Relaxed crystal structures

CeSc3(BO3)4 (R32), relaxed in PBE:
{"group": "R32", "cell": {"a": 9.87, "c": 8.047}, "sites": [["Ce", "3a", 0, 0, 0], ["Sc", "9d", 0.4519, 0, 0], ["B", "3b", 0, 0, 0.5], ["B", "9e", 0.5496, 0, 0.5], ["O", "9e", 0.1406, 0, 0.5], ["O", "9e", 0.4092, 0, 0.5], ["O", "18f", 0.02, 0.8085, 0.1812]]}

BeB2O4 (Cc), no spin, relaxed in PBE:
{"group": "Cc", "cell": {"a": 5.703, "b": 8.157, "c": 4.953, "beta": 124.74}, "sites": [["Be", "4a", 0, 0.0644, 0], ["B", "4a", 0.0757, 0.384, 0.8972], ["B", "4a", 0.3935, 0.1824, 0.7618], ["O", "4a", 0.0027, 0.2634, 0.0699], ["O", "4a", 0.1071, 0.2806, 0.6328], ["O", "4a", 0.3364, 0.0036, 0.7141], ["O", "4a", 0.3383, 0.4615, 0.117]]}

B3O3N (P63/m), relaxed in PBE:
{"group": "P6_3/m", "cell": {"a": 6.668, "c": 2.532}, "sites": [["B", "6h", 0.1854, 0.7709, 0.25], ["O", "6h", 0.3237, 0.0331, 0.25], ["N", "2c", "1/3", "2/3", 0.25]]}
